Relaxed structures from a DFT study of Ru(acac) adsorbed on Al-terminated RuAl(100)

They can include metastable forms and reference structures, such as a clean host or a free molecule. Learned potentials proposed many of the starting structures, and made any amorphous part.

A slab (Al48C5H7O2Ru37), relaxed in rev-vdW-DF2 with the first 48 atoms held:
99
Lattice="10.7907 0 0 -4.1503 9.9606 0 0 0 27.5" pbc="T T F"
Al 0 0 6
Al 4.15 0.83 6
Al 8.3 1.66 6
Al 1.66 2.49 6
Al 5.81 3.32 6
Al -0.83 4.15 6
Al 3.32 4.98 6
Al 7.471 5.81 6
Al 0.83 6.64 6
Al 4.98 7.471 6
Al -1.66 8.3 6
Al 2.49 9.131 6
Ru 2.075 0.415 7.496
Ru 6.225 1.245 7.496
Ru -0.415 2.075 7.496
Ru 3.735 2.905 7.496
Ru 7.886 3.735 7.496
Ru 1.245 4.565 7.496
Ru 5.395 5.395 7.496
Ru -1.245 6.225 7.496
Ru 2.905 7.056 7.496
Ru 7.055 7.886 7.496
Ru 0.415 8.716 7.496
Ru 4.565 9.546 7.496
Al 0 0 8.993
Al 4.15 0.83 8.993
Al 8.3 1.66 8.993
Al 1.66 2.49 8.993
Al 5.81 3.32 8.993
Al -0.83 4.15 8.993
Al 3.32 4.98 8.993
Al 7.471 5.81 8.993
Al 0.83 6.64 8.993
Al 4.98 7.471 8.993
Al -1.66 8.3 8.993
Al 2.49 9.131 8.993
Ru 2.075 0.415 10.489
Ru 6.225 1.245 10.489
Ru -0.415 2.075 10.489
Ru 3.735 2.905 10.489
Ru 7.886 3.735 10.489
Ru 1.245 4.565 10.489
Ru 5.395 5.395 10.489
Ru -1.245 6.225 10.489
Ru 2.905 7.056 10.489
Ru 7.055 7.886 10.489
Ru 0.415 8.716 10.489
Ru 4.565 9.546 10.489
Al 4.159 0.831 11.971
Al 8.291 1.628 12.003
Al 1.666 2.488 11.957
Al 5.818 3.313 11.973
Al -0.834 4.155 11.957
Al 3.325 4.99 11.963
Al 7.468 5.819 11.971
Al 0.837 6.648 11.963
Al 4.999 7.478 11.984
Al -1.67 8.305 11.973
Al 2.49 9.15 11.984
Al 6.614 9.939 12.003
Ru 2.067 0.422 13.525
Ru -0.416 2.074 13.476
Ru 3.737 2.912 13.508
Ru 7.895 3.731 13.525
Ru 1.248 4.57 13.511
Ru 5.396 5.404 13.525
Ru -1.24 6.229 13.507
Ru 2.939 7.106 13.507
Ru 0.423 8.72 13.525
Ru 6.238 1.225 13.552
Ru 7.032 7.889 13.553
Ru 4.529 9.49 13.637
Al 4.149 0.839 14.784
Al 1.661 2.5 14.777
Al 5.806 3.32 14.78
Al -0.821 4.155 14.777
Al 3.316 5.006 14.765
Al 7.479 5.812 14.784
Al 0.855 6.646 14.765
Al -1.659 8.297 14.78
Al 0.084 0.043 14.947
Al 8.308 1.755 14.947
Al 4.986 7.343 15.071
Al 2.37 9.087 15.07
Ru 4.682 9.722 16.198
O 4.842 7.192 16.894
O 2.284 8.897 16.894
H 6.036 1.451 17.6
H 7.318 7.795 17.604
C 5.212 8.204 17.721
C 3.075 9.628 17.721
C 4.292 9.139 18.294
C 6.528 0.835 18.368
C 6.558 8.011 18.37
H 7.221 1.465 18.941
H 6.871 8.893 18.944
H 5.741 0.462 19.046
H 6.516 7.141 19.048
H 4.712 9.77 19.082

A slab (Al48C5H7O2Ru37), relaxed in rev-vdW-DF2 with the first 48 atoms held:
99
Lattice="10.7907 0 0 -4.1503 9.9606 0 0 0 27.5" pbc="T T F"
Al 0 0 6
Al 4.15 0.83 6
Al 8.3 1.66 6
Al 1.66 2.49 6
Al 5.81 3.32 6
Al -0.83 4.15 6
Al 3.32 4.98 6
Al 7.471 5.81 6
Al 0.83 6.64 6
Al 4.98 7.471 6
Al -1.66 8.3 6
Al 2.49 9.131 6
Ru 2.075 0.415 7.496
Ru 6.225 1.245 7.496
Ru -0.415 2.075 7.496
Ru 3.735 2.905 7.496
Ru 7.886 3.735 7.496
Ru 1.245 4.565 7.496
Ru 5.395 5.395 7.496
Ru -1.245 6.225 7.496
Ru 2.905 7.056 7.496
Ru 7.055 7.886 7.496
Ru 0.415 8.716 7.496
Ru 4.565 9.546 7.496
Al 0 0 8.993
Al 4.15 0.83 8.993
Al 8.3 1.66 8.993
Al 1.66 2.49 8.993
Al 5.81 3.32 8.993
Al -0.83 4.15 8.993
Al 3.32 4.98 8.993
Al 7.471 5.81 8.993
Al 0.83 6.64 8.993
Al 4.98 7.471 8.993
Al -1.66 8.3 8.993
Al 2.49 9.131 8.993
Ru 2.075 0.415 10.489
Ru 6.225 1.245 10.489
Ru -0.415 2.075 10.489
Ru 3.735 2.905 10.489
Ru 7.886 3.735 10.489
Ru 1.245 4.565 10.489
Ru 5.395 5.395 10.489
Ru -1.245 6.225 10.489
Ru 2.905 7.056 10.489
Ru 7.055 7.886 10.489
Ru 0.415 8.716 10.489
Ru 4.565 9.546 10.489
Al -0.007 0.033 11.992
Al 4.146 0.831 11.973
Al 8.316 1.675 11.988
Al 1.644 2.496 11.99
Al 5.815 3.325 11.975
Al -0.816 4.106 12.005
Al 3.299 4.978 11.979
Al 7.461 5.789 11.959
Al 0.861 6.639 11.975
Al 4.967 7.474 11.97
Al -1.645 8.315 11.966
Al 2.483 9.126 11.976
Ru -1.232 6.211 13.44
Ru 7.06 7.883 13.382
Ru 2.056 0.417 13.51
Ru 6.224 1.246 13.523
Ru 3.732 2.907 13.538
Ru 7.91 3.756 13.547
Ru 5.375 5.415 13.502
Ru 0.396 8.713 13.547
Ru 4.575 9.55 13.504
Ru 1.215 4.554 13.575
Ru 2.947 7.07 13.558
Ru -0.414 2.053 13.657
Al 4.132 0.824 14.792
Al 8.285 1.659 14.815
Al 1.667 2.478 14.839
Al 5.828 3.346 14.77
Al 3.309 4.987 14.803
Al 7.453 5.849 14.8
Al 0.835 6.646 14.771
Al 2.497 9.133 14.796
Al -1.709 8.277 14.858
Al -0.872 4.211 15.038
Al 5.074 7.511 14.955
Al 6.676 9.793 14.988
Ru 7.23 7.686 16.359
O -1.112 4.716 16.8
H 7.224 3.96 17.427
H -0.787 7.157 17.404
C -1.999 5.422 17.476
C -1.793 6.808 17.662
C 7.706 4.639 18.151
C -2.652 7.796 18.301
H -1.095 9.3 18.405
O 6.858 7.576 18.454
H 6.958 5.289 18.617
H -2.747 9.872 18.822
H 8.178 3.997 18.914
C -2.04 9.034 18.899
H -1.829 8.863 19.969

A slab (Al48C5H7O2Ru37), relaxed in rev-vdW-DF2 with the first 48 atoms held:
99
Lattice="10.7907 0 0 -4.1503 9.9606 0 0 0 27.5" pbc="T T F"
Al 0 0 6
Al 4.15 0.83 6
Al 8.3 1.66 6
Al 1.66 2.49 6
Al 5.81 3.32 6
Al -0.83 4.15 6
Al 3.32 4.98 6
Al 7.471 5.81 6
Al 0.83 6.64 6
Al 4.98 7.471 6
Al -1.66 8.3 6
Al 2.49 9.131 6
Ru 2.075 0.415 7.496
Ru 6.225 1.245 7.496
Ru -0.415 2.075 7.496
Ru 3.735 2.905 7.496
Ru 7.886 3.735 7.496
Ru 1.245 4.565 7.496
Ru 5.395 5.395 7.496
Ru -1.245 6.225 7.496
Ru 2.905 7.056 7.496
Ru 7.055 7.886 7.496
Ru 0.415 8.716 7.496
Ru 4.565 9.546 7.496
Al 0 0 8.993
Al 4.15 0.83 8.993
Al 8.3 1.66 8.993
Al 1.66 2.49 8.993
Al 5.81 3.32 8.993
Al -0.83 4.15 8.993
Al 3.32 4.98 8.993
Al 7.471 5.81 8.993
Al 0.83 6.64 8.993
Al 4.98 7.471 8.993
Al -1.66 8.3 8.993
Al 2.49 9.131 8.993
Ru 2.075 0.415 10.489
Ru 6.225 1.245 10.489
Ru -0.415 2.075 10.489
Ru 3.735 2.905 10.489
Ru 7.886 3.735 10.489
Ru 1.245 4.565 10.489
Ru 5.395 5.395 10.489
Ru -1.245 6.225 10.489
Ru 2.905 7.056 10.489
Ru 7.055 7.886 10.489
Ru 0.415 8.716 10.489
Ru 4.565 9.546 10.489
Al 4.16 0.837 11.968
Al 8.288 1.643 11.989
Al 1.654 2.501 11.972
Al 5.814 3.316 11.972
Al -0.827 4.162 11.975
Al 3.314 4.998 11.979
Al 7.467 5.821 11.975
Al 0.841 6.612 11.978
Al 4.981 7.483 11.99
Al -1.659 8.284 11.97
Al 2.528 9.139 11.997
Al 6.602 9.951 11.989
Ru 2.057 0.406 13.383
Ru -0.415 2.074 13.499
Ru 3.725 2.912 13.491
Ru 7.885 3.741 13.522
Ru 5.396 5.399 13.534
Ru -1.248 6.24 13.539
Ru 7.064 7.912 13.538
Ru 0.448 8.714 13.464
Ru 6.198 1.22 13.556
Ru 1.252 4.516 13.57
Ru 2.907 7.081 13.553
Ru 4.569 9.549 13.629
Al 4.072 0.816 14.848
Al 8.29 1.672 14.803
Al 5.797 3.301 14.778
Al -0.831 4.143 14.801
Al 3.318 4.983 14.8
Al 7.474 5.831 14.797
Al 0.831 6.634 14.773
Al 4.99 7.472 14.827
Al 1.69 2.352 14.934
Al -1.611 8.363 14.859
Al 0.069 0.053 14.996
Al 2.447 9.146 15.033
Ru 2.174 0.329 16.349
O 2.022 9.092 16.813
H 5.086 1.409 17.232
H 0.132 7.291 17.412
C 4.448 0.574 17.546
C 0.908 9.275 17.496
H 3.609 3.09 18.049
C 3.17 0.967 18.139
C 0.381 8.057 18.178
O 2.234 0.093 18.44
C 3.032 2.377 18.657
H 1.974 2.671 18.667
H 1.18 7.623 18.8
H -0.516 8.26 18.772
H 3.413 2.43 19.692

A slab (Al48C5H7O2Ru37), relaxed in rev-vdW-DF2 with the first 48 atoms held:
99
Lattice="10.7907 0 0 -4.1503 9.9606 0 0 0 27.5" pbc="T T F"
Al 0 0 6
Al 4.15 0.83 6
Al 8.3 1.66 6
Al 1.66 2.49 6
Al 5.81 3.32 6
Al -0.83 4.15 6
Al 3.32 4.98 6
Al 7.471 5.81 6
Al 0.83 6.64 6
Al 4.98 7.471 6
Al -1.66 8.3 6
Al 2.49 9.131 6
Ru 2.075 0.415 7.496
Ru 6.225 1.245 7.496
Ru -0.415 2.075 7.496
Ru 3.735 2.905 7.496
Ru 7.886 3.735 7.496
Ru 1.245 4.565 7.496
Ru 5.395 5.395 7.496
Ru -1.245 6.225 7.496
Ru 2.905 7.056 7.496
Ru 7.055 7.886 7.496
Ru 0.415 8.716 7.496
Ru 4.565 9.546 7.496
Al 0 0 8.993
Al 4.15 0.83 8.993
Al 8.3 1.66 8.993
Al 1.66 2.49 8.993
Al 5.81 3.32 8.993
Al -0.83 4.15 8.993
Al 3.32 4.98 8.993
Al 7.471 5.81 8.993
Al 0.83 6.64 8.993
Al 4.98 7.471 8.993
Al -1.66 8.3 8.993
Al 2.49 9.131 8.993
Ru 2.075 0.415 10.489
Ru 6.225 1.245 10.489
Ru -0.415 2.075 10.489
Ru 3.735 2.905 10.489
Ru 7.886 3.735 10.489
Ru 1.245 4.565 10.489
Ru 5.395 5.395 10.489
Ru -1.245 6.225 10.489
Ru 2.905 7.056 10.489
Ru 7.055 7.886 10.489
Ru 0.415 8.716 10.489
Ru 4.565 9.546 10.489
Al 0.005 0.005 11.979
Al 4.157 0.809 11.984
Al 8.297 1.635 11.981
Al 1.646 2.486 11.966
Al 5.822 3.307 11.966
Al -0.815 4.161 11.976
Al 3.301 4.985 11.97
Al 7.489 5.812 11.972
Al 0.817 6.657 11.999
Al 4.969 7.49 11.974
Al -1.644 8.3 11.985
Al 2.487 9.133 11.994
Ru 5.391 5.407 13.378
Ru -0.417 2.072 13.527
Ru 3.737 2.882 13.459
Ru 7.895 3.736 13.49
Ru 1.262 4.578 13.542
Ru 2.922 7.05 13.54
Ru 7.054 7.875 13.493
Ru 2.103 0.42 13.554
Ru 6.205 1.266 13.555
Ru -1.286 6.219 13.579
Ru 0.408 8.754 13.593
Ru 4.582 9.503 13.57
Al 8.289 1.649 14.779
Al 1.674 2.503 14.776
Al 5.799 3.393 14.837
Al -0.83 4.145 14.802
Al 0.826 6.652 14.798
Al -1.683 8.3 14.818
Al 2.5 9.141 14.813
Al -4.129 9.947 14.794
Al 3.391 4.936 14.86
Al 7.338 5.776 14.931
Al 4.165 0.901 15.032
Al 5.034 7.378 14.991
Ru 5.329 5.279 16.353
O 4.106 1.329 16.816
H 6.401 2.384 17.214
C 4.31 2.438 17.5
C 5.578 3.033 17.539
H 2.326 3.222 17.458
H 8.112 3.817 18.024
C 5.998 4.297 18.142
C 3.108 2.972 18.206
O 5.145 5.245 18.454
C 7.419 4.413 18.637
H 7.732 5.465 18.633
H 2.686 2.176 18.839
H 3.329 3.868 18.795
H 7.479 4.042 19.674

A slab (Al48C5H7O2Ru37), relaxed in rev-vdW-DF2 with the first 48 atoms held:
99
Lattice="10.7907 0 0 -4.1503 9.9606 0 0 0 27.5" pbc="T T F"
Al 0 0 6
Al 4.15 0.83 6
Al 8.3 1.66 6
Al 1.66 2.49 6
Al 5.81 3.32 6
Al -0.83 4.15 6
Al 3.32 4.98 6
Al 7.471 5.81 6
Al 0.83 6.64 6
Al 4.98 7.471 6
Al -1.66 8.3 6
Al 2.49 9.131 6
Ru 2.075 0.415 7.496
Ru 6.225 1.245 7.496
Ru -0.415 2.075 7.496
Ru 3.735 2.905 7.496
Ru 7.886 3.735 7.496
Ru 1.245 4.565 7.496
Ru 5.395 5.395 7.496
Ru -1.245 6.225 7.496
Ru 2.905 7.056 7.496
Ru 7.055 7.886 7.496
Ru 0.415 8.716 7.496
Ru 4.565 9.546 7.496
Al 0 0 8.993
Al 4.15 0.83 8.993
Al 8.3 1.66 8.993
Al 1.66 2.49 8.993
Al 5.81 3.32 8.993
Al -0.83 4.15 8.993
Al 3.32 4.98 8.993
Al 7.471 5.81 8.993
Al 0.83 6.64 8.993
Al 4.98 7.471 8.993
Al -1.66 8.3 8.993
Al 2.49 9.131 8.993
Ru 2.075 0.415 10.489
Ru 6.225 1.245 10.489
Ru -0.415 2.075 10.489
Ru 3.735 2.905 10.489
Ru 7.886 3.735 10.489
Ru 1.245 4.565 10.489
Ru 5.395 5.395 10.489
Ru -1.245 6.225 10.489
Ru 2.905 7.056 10.489
Ru 7.055 7.886 10.489
Ru 0.415 8.716 10.489
Ru 4.565 9.546 10.489
Al 4.157 0.831 11.974
Al 8.275 1.669 11.954
Al 1.672 2.5 11.97
Al 5.783 3.331 11.987
Al -0.826 4.165 11.97
Al 3.324 4.995 11.997
Al 7.469 5.817 11.974
Al 0.842 6.65 11.997
Al 4.972 7.449 11.987
Al -1.639 8.279 11.987
Al 2.474 9.115 11.987
Al -4.132 9.94 11.954
Ru -0.424 2.062 13.369
Ru 4.563 9.542 13.446
Ru 2.087 0.427 13.495
Ru 6.229 1.24 13.511
Ru 7.892 3.751 13.495
Ru 1.236 4.551 13.525
Ru 7.05 7.887 13.511
Ru 3.675 2.904 13.574
Ru 5.39 5.423 13.578
Ru -1.223 6.169 13.574
Ru 2.934 7.099 13.613
Ru 0.443 8.721 13.578
Al 0.015 0.006 14.794
Al 4.157 0.84 14.801
Al 8.3 1.676 14.794
Al 5.797 3.311 14.766
Al 3.301 4.995 14.821
Al 7.477 5.821 14.801
Al 0.851 6.628 14.821
Al -1.664 8.285 14.766
Al 1.491 2.439 14.956
Al -0.812 3.974 14.956
Al 5.019 7.54 14.991
Al 2.54 9.193 14.992
Ru 10.081 1.634 16.346
O 5.243 7.974 16.767
O 2.856 9.568 16.766
C 7.745 0.421 17.471
H 6.338 2.044 17.494
H -3.042 8.291 17.493
C 5.711 8.967 17.472
C 9.123 0.192 17.772
C 6.991 1.501 18.198
C 6.997 8.684 18.199
H 9.524 0.793 18.604
H 7.652 2.214 18.704
H -3.388 9.568 18.705
H 6.326 1.026 18.941
H 6.815 7.887 18.941
